Relaxed structures from a DFT study of these cases:
- an O vacancy with 2 N in place of 2 O beside it near the interface of amorphous Al2O3 on amorphous InGaZnO4
- an O vacancy near the interface of amorphous Al2O3 on amorphous InGaZnO4

They can include metastable forms and reference structures, such as a clean host or a free molecule. Learned potentials proposed many of the starting structures, and made any amorphous part.

A periodic cell (Al52Ga20In20N2O155Zn20, charge +1, net moment 1 μB), relaxed in r2SCAN:
269
Lattice="11 0 0 0 11 0 0 0 25.6374" pbc="T T T"
O 7.565 9.488 0.221
O 0.275 9.928 0.246
Ga 8.297 3.766 0.314
In 2.57 3.953 0.501
Zn 6.948 0.264 0.668
Zn 3.543 0.549 0.678
O 5.704 7.197 0.675
In 9.405 9.094 1.045
Ga 5.689 5.306 1.076
O 8.972 5.336 1.11
In 3.572 7.515 1.075
O 1.387 7.729 1.145
O 5.839 3.232 1.17
In 10.951 6.151 1.184
O 3.835 5.389 1.325
O 9.082 2.667 1.601
Zn 10.986 2.903 1.64
O 3.342 9.823 1.596
O 0.418 0.981 1.744
O 3.083 2.207 1.651
Zn 1.464 9.654 1.842
O 0.933 4.471 2.203
O 5.831 0.292 2.352
O 8.795 10.622 2.438
O 9.645 7.561 2.541
Ga 5.791 2.126 2.568
O 6.387 5.55 2.867
Zn 8.45 5.828 2.962
Ga 10.367 0.311 3.076
O 4.278 7.699 3.088
Ga 2.838 2.028 3.445
Zn 8.852 2.891 3.497
O 0.403 9.744 3.505
In 4.27 9.879 3.485
O 1.034 6.711 3.731
O 7.156 2.111 3.82
O 4.592 2.691 3.893
Zn 4.968 4.7 3.964
Ga 1.329 4.867 3.996
Ga 10.734 7.999 3.977
In 7.362 10.919 4.086
O 2.924 0.369 4.177
O 9.371 4.551 4.263
Zn 2.856 7.122 4.266
In 6.025 7.318 4.263
O 1.644 3.003 4.402
O 10.113 1.485 4.476
O 6.022 9.38 4.457
O 3.198 5.194 4.592
O 7.93 6.884 4.96
Zn 1.611 10.203 5.035
O 2.95 8.833 5.134
O 8.772 10.041 5.401
Ga 5.729 2.427 5.482
O 6.164 4.243 5.532
Zn 0.149 2.953 5.703
O 10.659 8.137 5.787
O 6.586 0.886 5.912
O 0.854 4.9 5.932
In 8.276 4.991 5.949
O 5.072 6.819 6.109
In 9.77 0.525 6.407
In 2.807 4.058 6.413
In 8.648 8.229 6.534
O 4.167 2.341 6.605
Zn 0.269 6.53 6.737
O 0.83 10.757 6.735
In 3.883 8.275 6.922
Zn 2.757 0.929 7.106
O 9.781 2.585 7.079
O 1.53 2.534 7.24
Zn 5.667 5.368 7.322
O 4.143 10.38 7.311
O 9.376 6.306 7.376
O 1.746 7.661 7.606
In 6.344 10.802 7.622
O 7.043 8.803 7.748
O 7.451 4.382 7.777
Ga 0.834 9.278 7.868
O 8.447 0.384 8.055
O 4.027 4.509 8.083
In 8.105 2.521 8.501
Ga 4.448 2.676 8.554
O 10.147 9.046 8.634
O 6.1 1.829 8.655
In 0.234 3.002 8.841
Zn 8.503 5.52 9.016
O 4.199 8.279 9.036
O 3.348 1.144 9.127
O 5.995 6.103 9.21
Ga 3.89 10.179 9.22
O 1.965 9.745 9.339
Zn 2.263 7.58 9.569
In 6.334 8.141 9.613
O 10.971 1.131 9.743
O 9.43 3.817 9.686
O 5.728 10.324 9.776
In 9.387 10.842 9.844
Zn 1.69 0.491 10.139
O 1.658 3.851 10.1
Ga 10.023 7.886 10.144
Ga 4.71 5.268 10.21
O 8.334 7.1 10.203
O 4.582 3.405 10.372
O 0.509 6.885 10.372
Zn 6.185 1.162 10.55
O 8.14 1.428 10.516
O 3.204 6.338 10.73
Ga 2.96 3.001 11.176
O 9.814 9.389 11.296
In 1.295 5.319 11.611
O 2.418 1.331 11.71
In 9.052 2.908 11.72
O 3.45 9.298 11.785
O 5.443 5.85 11.938
Zn 7.5 6.337 11.935
Ga 4.281 7.436 11.935
O 5.952 8.404 11.971
O 5.31 1.141 12.225
O 10.972 3.302 12.411
O 8.25 4.695 12.437
Zn 5.063 10.261 12.393
O 2.823 4.124 12.618
Ga 9.827 8.863 13.067
Ga 1.47 1.283 13.204
O 8.334 7.729 13.226
Ga 2.355 9.008 13.281
Zn 4.456 4.763 13.374
O 0.585 8.213 13.353
O 0.407 5.552 13.485
O 3.288 7.28 13.45
Ga 6.209 1.907 13.628
N 8.08 2.143 13.579
Ga 6.72 8.387 13.806
O 5.965 3.728 13.946
O 1.609 10.629 13.872
Al 7.79 4.081 14.045
Al 10.957 3.967 14.147
O 6.301 10.139 14.084
N 0.337 2.089 14.327
Al 0.644 6.89 14.55
O 9.562 9.962 14.505
In 9.381 1.084 14.856
O 9.386 4.005 15.005
O 7.415 5.598 15.031
O 3.149 9.159 15.079
O 5.723 7.583 15.238
O 5.43 1.415 15.332
O 4.152 5.631 15.291
Al 3.665 7.445 15.291
O 10.225 7.205 15.529
O 1.986 6.694 15.616
O 3.081 3.299 15.737
Al 1.982 10.341 15.679
Al 6.245 10.889 15.687
O 0.781 4.239 15.84
Al 5.819 5.696 15.856
Al 2.509 4.986 16.005
Al 8.687 6.422 15.978
Al 9.832 8.949 15.967
Al 1.351 2.515 16.129
O 2.157 0.97 16.241
O 7.891 0.255 16.275
Al 4.636 2.702 16.336
O 8.206 8.193 16.312
O 0.447 9.633 16.36
O 10.506 1.934 16.637
Al 9.658 3.559 16.774
O 5.723 4.083 16.763
O 5.545 9.716 16.796
Al 6.543 8.193 16.947
O 8.014 2.816 17.314
O 8.876 5.176 17.262
O 3.922 7.627 17.265
O 6.589 6.372 17.419
O 2.719 10.15 17.613
Al 7.21 4.356 17.68
Al 7.892 1.133 17.814
O 2.482 5.192 17.789
Al 4.177 9.276 17.817
O 4.288 1.886 17.861
O 1.552 2.612 18.037
Al 2.621 1.046 18.116
Al 0.95 9.583 18.084
Al 2.708 6.849 18.321
O 10.322 3.556 18.526
O 6.466 0.52 18.644
Al 10.875 1.805 18.638
O 1.372 7.952 18.55
O 10.194 9.112 18.614
Al 1.159 4.321 18.681
O 6.771 8.505 18.718
O 0.889 0.226 18.804
O 9.314 0.832 18.805
O 0.121 5.771 18.908
Al 7.2 6.797 19.188
Al 9.45 5.08 19.252
Al 10.692 7.459 19.306
Al 5.099 1.511 19.444
O 7.452 4.755 19.383
O 8.938 6.853 19.388
O 4.532 9.335 19.606
Al 9.459 10.311 19.688
Al 6.366 9.964 19.794
O 3.328 0.891 19.852
O 3.439 6.724 19.932
O 0.459 1.935 20.431
O 5.961 2.803 20.442
O 1.887 4.249 20.357
O 5.929 6.401 20.371
O 7.97 10.192 20.53
Al 0.971 0.216 20.716
Al 4.818 7.769 20.734
Al 6.134 4.63 20.808
O 2.062 9.774 20.848
O 5.539 0.353 20.868
Al 3.754 10.489 20.935
O 9.776 4.714 20.968
O 0.111 7.488 21.028
Al 2.946 5.487 21.081
O 10.441 10.394 21.098
Al 1.299 3.002 21.491
O 6.176 8.79 21.451
O 4.374 4.586 21.652
Al 6.578 1.658 21.814
Al 0.058 5.792 21.844
Al 1.659 8.189 21.788
O 3.599 8.235 22.008
Al 7.569 9.616 22.15
O 1.825 6.289 22.18
O 8.249 2.346 22.252
O 7.178 4.862 22.314
Al 8.856 4.197 22.401
O 0.994 0.5 22.531
O 2.7 2.459 22.497
O 0.454 3.989 22.653
O 3.857 10.931 22.756
Al 4.139 3.379 22.927
Al 10.601 10.262 22.881
O 6.963 0.106 23.007
O 9.05 9.088 22.997
O 5.604 2.406 23.128
O 9.785 5.947 23.114
Al 2.467 0.861 23.308
O 0.766 8.884 23.285
O 5.015 6.439 23.633
Al 4.135 7.908 23.638
Al 6.574 5.768 23.72
Al 5.333 10.83 23.748
Al 9.273 7.474 23.772
Al 8.698 1.733 23.873
O 9.994 0.544 24.194
O 9.309 3.548 24.207
O 7.572 7.177 24.198
Al 0.095 3.953 24.342
O 5.349 9.124 24.252
O 4.056 3.483 24.693
O 2.82 8.055 24.771
O 2.144 0.545 24.969
Al 5.708 2.646 25.022
Al 1.039 8.409 25.02
O 6.7 4.62 25.108
O 5.189 0.815 25.234
O 7.496 1.959 25.181
O 0.991 5.162 25.234
O 10.265 7.676 25.236
Al 6.548 8.229 25.208
O 0.585 2.591 25.351
Al 0.44 0.759 25.507

A periodic cell (Al52Ga20In20N2O155Zn20, charge +2), relaxed in r2SCAN:
269
Lattice="11 0 0 0 11 0 0 0 25.6374" pbc="T T T"
O 7.587 9.504 0.233
Ga 8.318 3.79 0.339
O 0.298 9.939 0.254
In 2.593 3.971 0.525
Zn 7.01 0.289 0.729
Zn 3.575 0.574 0.718
O 5.716 7.198 0.66
Ga 5.704 5.316 1.098
O 8.991 5.361 1.121
In 3.594 7.535 1.075
O 1.415 7.745 1.146
In 9.428 9.112 1.057
O 5.864 3.254 1.197
In 10.976 6.167 1.209
O 3.852 5.408 1.348
O 9.105 2.69 1.62
O 3.361 9.832 1.599
O 3.101 2.234 1.679
Zn 0.007 2.918 1.658
O 0.431 0.995 1.76
Zn 1.484 9.673 1.858
O 0.956 4.482 2.22
O 5.84 0.318 2.379
O 8.787 10.658 2.431
O 9.657 7.581 2.546
Ga 5.798 2.153 2.602
O 6.4 5.572 2.885
Zn 8.461 5.851 2.973
Ga 10.363 0.333 3.085
O 4.301 7.717 3.09
Ga 2.838 2.057 3.472
Zn 8.865 2.912 3.517
O 0.402 9.764 3.506
In 4.278 9.9 3.495
O 1.038 6.727 3.724
O 7.168 2.137 3.844
O 4.593 2.716 3.924
Zn 4.968 4.73 3.976
Ga 1.335 4.885 4.018
Ga 10.743 8.019 3.984
In 7.358 10.953 4.11
O 2.924 0.387 4.17
O 9.382 4.576 4.277
Zn 2.863 7.143 4.252
In 6.036 7.346 4.278
O 1.647 3.024 4.445
O 10.123 1.509 4.486
O 6.021 9.409 4.492
O 3.201 5.218 4.618
O 7.939 6.91 4.973
Zn 1.615 10.232 5.034
O 2.951 8.858 5.115
O 8.777 10.069 5.402
Ga 5.7 2.459 5.523
O 6.147 4.273 5.555
Zn 0.155 2.996 5.752
O 10.659 8.164 5.789
O 6.574 0.927 5.942
O 0.86 4.939 5.952
In 8.281 5.019 5.956
O 5.072 6.843 6.117
In 9.775 0.551 6.408
In 2.808 4.102 6.452
In 8.657 8.259 6.542
O 4.14 2.378 6.655
O 0.849 10.803 6.742
Zn 0.27 6.567 6.75
In 3.886 8.315 6.902
O 9.792 2.596 7.112
Zn 2.704 0.965 7.164
O 1.529 2.605 7.315
Zn 5.667 5.382 7.314
O 4.119 10.418 7.324
O 9.377 6.326 7.394
O 1.754 7.716 7.586
In 6.323 10.822 7.633
O 7.043 8.831 7.747
O 7.457 4.379 7.773
Ga 0.842 9.328 7.881
O 8.438 0.398 8.049
O 4.03 4.535 8.158
In 8.077 2.511 8.485
Ga 4.401 2.671 8.616
O 10.137 9.06 8.598
O 6.066 1.847 8.693
In 0.215 2.988 8.914
Zn 8.489 5.511 9.015
O 4.199 8.296 9.02
O 3.307 1.147 9.188
O 6.005 6.11 9.199
Ga 3.865 10.198 9.226
O 1.948 9.767 9.38
Zn 2.28 7.634 9.536
In 6.332 8.149 9.592
O 9.376 3.782 9.734
O 0 1.093 9.756
O 5.703 10.325 9.788
In 9.392 10.839 9.83
Ga 4.684 5.252 10.14
Ga 10.02 7.883 10.092
O 8.338 7.092 10.194
Zn 1.694 0.477 10.317
O 1.56 3.831 10.268
O 0.53 6.914 10.31
O 4.509 3.404 10.435
O 8.089 1.363 10.515
Zn 6.135 1.143 10.57
O 3.216 6.363 10.695
Ga 2.909 2.998 11.302
O 9.804 9.366 11.258
In 1.402 5.475 11.605
In 8.866 2.877 11.704
O 3.453 9.261 11.766
O 2.45 1.324 11.877
O 5.454 5.846 11.892
Zn 7.509 6.334 11.913
Ga 4.324 7.435 11.9
O 5.969 8.415 11.974
O 5.269 1.135 12.259
Zn 5.053 10.248 12.4
O 10.792 2.964 12.549
O 8.241 4.696 12.472
O 2.786 4.183 12.706
Ga 9.841 8.821 13.009
O 8.334 7.699 13.223
O 0.543 8.016 13.23
Ga 2.289 8.887 13.183
Zn 4.473 4.815 13.337
O 0.313 5.447 13.396
O 3.305 7.211 13.403
Ga 1.627 1.126 13.474
N 7.983 2.158 13.601
Ga 6.127 1.935 13.66
O 1.313 10.366 13.705
N 0.076 2.092 13.755
Ga 6.734 8.382 13.801
O 5.921 3.762 14.003
Al 7.768 4.075 14.072
O 6.312 10.134 14.085
Al 10.922 3.926 14.155
O 9.533 9.915 14.447
Al 0.582 6.776 14.493
In 9.349 1.046 14.747
O 9.385 3.978 15.027
O 3.096 9.139 14.993
O 7.429 5.577 15.072
O 5.724 7.578 15.238
O 4.165 5.636 15.333
Al 3.646 7.437 15.252
O 2.061 1.045 15.372
O 5.447 1.41 15.397
O 1.96 6.639 15.527
O 10.218 7.175 15.523
Al 1.888 10.295 15.521
O 0.875 4.138 15.708
Al 6.28 10.882 15.68
O 3.158 3.28 15.885
Al 5.833 5.674 15.877
Al 9.802 8.932 15.904
Al 2.554 4.97 15.975
Al 8.68 6.413 16.024
Al 1.465 2.494 16.168
O 7.935 0.232 16.265
O 8.206 8.187 16.327
O 0.399 9.671 16.348
Al 4.7 2.676 16.436
O 10.613 1.919 16.514
Al 9.682 3.496 16.76
O 5.764 4.064 16.827
O 5.55 9.73 16.788
Al 6.529 8.196 16.948
O 3.848 7.711 17.221
O 8.073 2.785 17.34
O 8.92 5.142 17.286
O 6.61 6.373 17.424
O 2.72 10.417 17.421
Al 7.262 4.329 17.709
Al 4.116 9.376 17.745
Al 7.94 1.096 17.808
O 2.45 5.212 17.759
O 4.304 1.84 17.957
O 1.634 2.479 17.995
Al 0.897 9.621 18.058
Al 2.706 6.875 18.305
Al 2.692 1.048 18.406
O 10.444 3.543 18.48
O 1.405 8.023 18.526
O 6.516 0.519 18.654
Al 10.929 1.78 18.661
Al 1.178 4.347 18.697
O 6.775 8.503 18.717
O 10.209 9.135 18.655
O 9.38 0.824 18.79
O 0.951 0.206 18.869
O 0.151 5.799 18.915
Al 9.477 5.097 19.25
Al 7.218 6.803 19.187
Al 10.706 7.486 19.321
O 7.499 4.749 19.4
O 8.959 6.864 19.375
Al 5.183 1.495 19.52
O 4.502 9.374 19.548
Al 9.478 10.324 19.733
Al 6.38 9.953 19.788
O 3.457 6.72 19.903
O 3.364 0.905 20.029
O 1.93 4.23 20.339
O 0.516 1.941 20.436
O 5.944 6.388 20.357
O 6.024 2.794 20.476
O 7.983 10.192 20.538
Al 4.834 7.766 20.693
Al 0.99 0.214 20.794
Al 6.169 4.628 20.829
O 5.586 0.329 20.891
O 2.071 9.778 20.89
O 9.817 4.708 20.957
O 0.131 7.503 21.033
Al 3.79 10.425 21.029
Al 2.984 5.484 21.07
O 10.445 10.43 21.146
O 6.18 8.794 21.406
Al 1.334 3.013 21.519
O 4.401 4.572 21.641
Al 1.669 8.201 21.809
Al 6.625 1.651 21.867
Al 0.083 5.805 21.851
O 3.642 8.283 21.982
O 1.862 6.301 22.156
Al 7.566 9.617 22.158
O 8.291 2.351 22.28
O 7.21 4.874 22.323
Al 8.891 4.218 22.413
O 2.724 2.48 22.531
O 1.016 0.521 22.58
O 0.484 4.016 22.661
O 3.888 10.942 22.811
Al 10.602 10.273 22.931
O 6.974 0.104 23.024
Al 4.171 3.394 22.953
O 9.053 9.095 23.006
O 9.796 5.963 23.098
O 5.634 2.418 23.153
O 0.773 8.89 23.297
Al 2.498 0.884 23.352
O 5.031 6.439 23.582
Al 4.167 7.918 23.627
Al 6.59 5.775 23.732
Al 9.288 7.482 23.787
Al 5.363 10.843 23.805
Al 8.745 1.77 23.912
O 10.014 0.555 24.226
O 9.344 3.575 24.221
O 7.588 7.182 24.206
O 5.386 9.122 24.247
Al 0.13 3.968 24.36
O 4.084 3.501 24.715
O 2.844 8.059 24.753
O 2.175 0.562 25.007
Al 1.062 8.415 25.034
Al 5.739 2.665 25.052
O 6.715 4.627 25.117
O 7.529 1.98 25.205
O 1.016 5.183 25.247
O 10.286 7.684 25.244
Al 6.579 8.241 25.224
O 5.225 0.835 25.275
O 0.61 2.604 25.362
Al 0.469 0.772 25.535

A periodic cell (Al52Ga20In20N2O155Zn20, charge +2), relaxed in r2SCAN:
269
Lattice="11 0 0 0 11 0 0 0 25.6374" pbc="T T T"
O 7.564 9.497 0.227
O 0.272 9.935 0.249
Ga 8.297 3.775 0.32
In 2.574 3.967 0.512
Zn 6.962 0.275 0.696
Zn 3.543 0.567 0.697
O 5.697 7.2 0.663
In 9.404 9.106 1.048
Ga 5.69 5.315 1.078
O 8.976 5.348 1.107
In 3.574 7.53 1.08
O 5.843 3.247 1.176
In 10.954 6.162 1.194
O 1.39 7.742 1.152
O 3.837 5.401 1.345
O 9.085 2.679 1.608
Zn 10.989 2.916 1.646
O 3.334 9.841 1.611
O 3.081 2.225 1.668
O 0.416 0.991 1.751
Zn 1.457 9.669 1.847
O 0.933 4.482 2.215
O 5.824 0.312 2.37
O 8.775 10.646 2.433
O 9.637 7.577 2.546
Ga 5.779 2.148 2.577
O 6.391 5.575 2.868
Zn 8.448 5.844 2.953
Ga 10.347 0.335 3.074
O 4.286 7.723 3.09
Ga 2.832 2.058 3.462
Zn 8.847 2.918 3.499
O 0.385 9.766 3.505
In 4.262 9.906 3.496
O 1.02 6.732 3.736
O 7.147 2.143 3.826
O 4.586 2.727 3.901
Zn 4.956 4.737 3.953
Ga 1.32 4.89 4.006
Ga 10.723 8.023 3.982
In 7.348 10.949 4.093
O 2.928 0.406 4.208
Zn 2.846 7.15 4.247
O 9.372 4.577 4.265
In 6.031 7.348 4.259
O 1.645 3.03 4.434
O 10.109 1.514 4.476
O 6.007 9.413 4.492
O 3.191 5.227 4.601
O 7.933 6.918 4.967
Zn 1.596 10.235 5.02
O 2.933 8.862 5.116
O 8.761 10.07 5.4
Ga 5.726 2.47 5.482
O 6.154 4.287 5.532
Zn 0.149 2.992 5.728
O 10.658 8.178 5.796
O 6.601 0.944 5.93
O 0.848 4.935 5.944
In 8.276 5.025 5.944
O 5.076 6.851 6.106
In 9.761 0.559 6.393
In 2.804 4.108 6.426
In 8.644 8.259 6.532
O 4.158 2.393 6.614
Zn 0.263 6.565 6.738
O 0.832 10.809 6.729
In 3.886 8.315 6.89
Zn 2.743 0.974 7.079
O 9.789 2.613 7.101
O 1.534 2.599 7.293
Zn 5.667 5.394 7.3
O 4.147 10.421 7.284
O 9.371 6.335 7.388
O 1.75 7.702 7.586
In 6.342 10.83 7.612
O 7.451 4.395 7.767
O 7.051 8.841 7.755
Ga 0.831 9.313 7.839
O 8.448 0.413 8.049
O 4.029 4.552 8.12
In 8.083 2.532 8.484
Ga 4.425 2.699 8.562
O 10.149 9.084 8.623
O 6.077 1.858 8.67
In 0.206 3.037 8.87
Zn 8.473 5.54 9.011
O 4.201 8.315 9.011
O 3.33 1.169 9.115
O 6.02 6.13 9.196
Ga 3.883 10.221 9.18
O 1.965 9.788 9.321
Zn 2.286 7.662 9.538
In 6.331 8.171 9.601
O 9.379 3.813 9.729
O 10.957 1.179 9.811
O 5.705 10.345 9.775
In 9.393 10.861 9.832
Zn 1.688 0.532 10.13
Ga 10.026 7.916 10.121
O 1.548 3.887 10.229
Ga 4.713 5.283 10.158
O 8.347 7.118 10.205
O 4.531 3.43 10.391
O 0.546 6.971 10.358
Zn 6.136 1.169 10.549
O 8.092 1.393 10.512
O 3.231 6.39 10.695
Ga 2.917 3.049 11.217
O 9.812 9.406 11.288
In 1.419 5.507 11.612
O 2.448 1.348 11.722
In 8.915 2.888 11.703
O 3.439 9.301 11.816
O 5.453 5.861 11.908
Zn 7.515 6.343 11.918
Ga 4.306 7.456 11.926
O 5.96 8.424 11.966
O 5.28 1.15 12.239
Zn 5.066 10.266 12.39
O 8.263 4.705 12.459
O 10.839 3.045 12.614
O 2.794 4.178 12.662
Ga 9.821 8.86 13.044
Ga 1.571 1.19 13.248
O 8.333 7.726 13.223
Zn 4.47 4.801 13.348
O 0.582 8.182 13.329
Ga 2.35 8.973 13.293
O 0.345 5.532 13.411
O 3.291 7.236 13.427
Ga 6.16 1.92 13.643
N 8.023 2.159 13.592
N 0.126 2.135 13.81
Ga 6.721 8.383 13.808
O 1.56 10.575 13.929
O 5.939 3.745 13.96
Al 7.769 4.086 14.057
O 6.3 10.134 14.085
Al 10.928 4.016 14.193
Al 0.621 6.857 14.516
O 9.575 9.947 14.496
In 9.334 1.06 14.811
O 9.374 4.013 15.023
O 7.411 5.592 15.043
O 3.146 9.129 15.073
O 5.723 7.574 15.237
O 5.42 1.403 15.349
O 4.162 5.62 15.304
Al 3.667 7.423 15.286
O 10.219 7.168 15.516
O 1.977 6.658 15.564
O 0.843 4.187 15.746
Al 1.984 10.295 15.723
Al 6.236 10.873 15.689
O 3.105 3.28 15.789
Al 5.824 5.684 15.873
Al 9.837 8.921 15.948
Al 2.54 4.978 15.987
Al 8.682 6.4 16.001
O 2.129 0.963 16.178
Al 1.404 2.531 16.233
O 7.886 0.234 16.269
O 8.217 8.178 16.319
Al 4.654 2.68 16.373
O 0.441 9.595 16.384
O 10.556 1.951 16.483
Al 9.621 3.504 16.775
O 5.728 4.068 16.788
O 5.539 9.698 16.797
Al 6.554 8.188 16.953
O 8.008 2.776 17.316
O 8.87 5.139 17.274
O 3.899 7.611 17.259
O 6.596 6.367 17.424
O 2.717 10.146 17.591
Al 7.211 4.326 17.704
Al 7.887 1.094 17.817
O 2.45 5.181 17.773
Al 4.174 9.255 17.823
O 4.28 1.847 17.881
O 1.557 2.589 18.068
Al 0.93 9.558 18.112
Al 2.628 1.006 18.152
Al 2.706 6.828 18.334
O 10.327 3.516 18.503
O 1.369 7.929 18.557
O 6.465 0.498 18.651
Al 10.887 1.787 18.695
Al 1.159 4.317 18.713
O 6.78 8.498 18.721
O 10.199 9.096 18.655
O 0.904 0.217 18.809
O 9.337 0.809 18.777
O 0.107 5.746 18.912
Al 7.199 6.79 19.195
Al 9.439 5.057 19.264
Al 10.685 7.437 19.325
O 7.459 4.726 19.397
O 8.935 6.832 19.391
Al 5.097 1.482 19.471
O 4.527 9.312 19.605
Al 9.457 10.302 19.709
Al 6.365 9.944 19.81
O 3.32 0.857 19.876
O 3.442 6.701 19.937
O 1.891 4.237 20.371
O 5.928 6.379 20.366
O 0.467 1.926 20.451
O 5.96 2.781 20.451
O 7.967 10.202 20.543
Al 0.985 0.202 20.741
Al 4.823 7.748 20.742
Al 6.132 4.611 20.821
O 2.052 9.749 20.846
O 5.534 0.327 20.878
O 9.785 4.688 20.975
O 0.109 7.467 21.04
Al 3.753 10.447 20.965
Al 2.952 5.476 21.101
O 10.441 10.405 21.112
O 6.189 8.771 21.44
Al 1.305 2.994 21.517
O 4.378 4.569 21.657
Al 6.581 1.642 21.831
Al 1.653 8.178 21.802
Al 0.062 5.777 21.864
O 3.607 8.252 22.004
O 1.834 6.287 22.191
Al 7.567 9.611 22.163
O 8.249 2.339 22.261
O 7.176 4.858 22.318
Al 8.851 4.192 22.411
O 1.006 0.493 22.544
O 2.706 2.453 22.511
O 0.468 3.995 22.668
O 3.858 10.923 22.774
Al 4.144 3.373 22.942
Al 10.6 10.262 22.898
O 6.957 0.099 23.014
O 9.052 9.087 23.002
O 5.605 2.396 23.14
O 9.779 5.941 23.118
Al 2.475 0.859 23.329
O 0.764 8.881 23.29
O 5.013 6.441 23.603
Al 4.138 7.913 23.64
Al 6.572 5.773 23.721
Al 9.274 7.472 23.78
Al 5.333 10.834 23.771
Al 8.704 1.738 23.886
O 9.998 0.548 24.199
O 9.312 3.55 24.21
O 7.571 7.182 24.197
O 5.355 9.124 24.252
Al 0.096 3.96 24.356
O 4.06 3.489 24.705
O 2.822 8.06 24.772
O 2.146 0.551 24.987
Al 5.712 2.649 25.034
Al 1.04 8.412 25.028
O 6.701 4.627 25.109
O 7.5 1.964 25.192
O 0.993 5.171 25.244
O 10.267 7.679 25.242
Al 6.554 8.236 25.212
O 5.191 0.821 25.254
O 0.586 2.598 25.359
Al 0.441 0.767 25.517
